Relaxed crystal structures

Li4MgAs2 (R-3m), relaxed in r2SCAN:
{"group": "R-3m", "cell": {"a": 4.302, "c": 21.338}, "sites": [["Li", "6c", 0, 0, 0.1338], ["Li", "6c", 0, 0, 0.3936], ["Mg", "3a", 0, 0, 0], ["As", "6c", 0, 0, 0.2575]]}

Li4CaAs2 (P63/mmc), relaxed in r2SCAN:
{"group": "P6_3/mmc", "cell": {"a": 4.302, "c": 15.766}, "sites": [["Ca", "2d", "2/3", "1/3", 0.25], ["As", "4f", "1/3", "2/3", 0.1229], ["Li", "4f", "2/3", "1/3", 0.0451], ["Li", "4e", 0, 0, 0.1082]]}

Li4BeAs2 (R3m), relaxed in r2SCAN:
{"group": "R3m", "cell": {"a": 4.182, "c": 19.937}, "sites": [["As", "3a", 0, 0, 0], ["As", "3a", 0, 0, 0.4988], ["Be", "3a", 0, 0, 0.1137], ["Li", "3a", 0, 0, 0.3777], ["Li", "3a", 0, 0, 0.6365], ["Li", "3a", 0, 0, 0.8638], ["Li", "3a", 0, 0, 0.2522]]}
